Relaxed crystal structures

SrSiAs2 (I-42d), relaxed in r2SCAN+rVV10:
{"group": "I-42d", "cell": {"a": 7.09, "c": 7.97}, "sites": [["Sr", "4a", 0, 0, 0], ["Si", "4b", 0, 0, 0.5], ["As", "8d", 0.3356, 0.25, 0.125]]}

PbSiAs2 (I-42d), relaxed in r2SCAN+rVV10:
{"group": "I-42d", "cell": {"a": 6.932, "c": 8.206}, "sites": [["Pb", "4a", 0, 0, 0], ["Si", "4b", 0, 0, 0.5], ["As", "8d", 0.3267, 0.25, 0.125]]}

BaSiAs2 (I-42d), relaxed in r2SCAN+rVV10:
{"group": "I-42d", "cell": {"a": 7.331, "c": 7.952}, "sites": [["Ba", "4a", 0, 0, 0], ["Si", "4b", 0, 0, 0.5], ["As", "8d", 0.3483, 0.25, 0.125]]}

CaSiAs2 (I-42d), relaxed in r2SCAN+rVV10:
{"group": "I-42d", "cell": {"a": 6.822, "c": 8.154}, "sites": [["Ca", "4a", 0, 0, 0], ["Si", "4b", 0, 0, 0.5], ["As", "8d", 0.3213, 0.25, 0.125]]}

AlSi2As (I-42d), relaxed in r2SCAN+rVV10:
{"group": "I-42d", "cell": {"a": 5.633, "c": 11.149}, "sites": [["Al", "4a", 0, 0, 0], ["As", "4b", 0, 0, 0.5], ["Si", "8d", 0.2562, 0.25, 0.125]]}

GaSi2As (I-42d), relaxed in r2SCAN+rVV10:
{"group": "I-42d", "cell": {"a": 5.552, "c": 11.065}, "sites": [["Ga", "4a", 0, 0, 0], ["As", "4b", 0, 0, 0.5], ["Si", "8d", 0.2471, 0.25, 0.125]]}
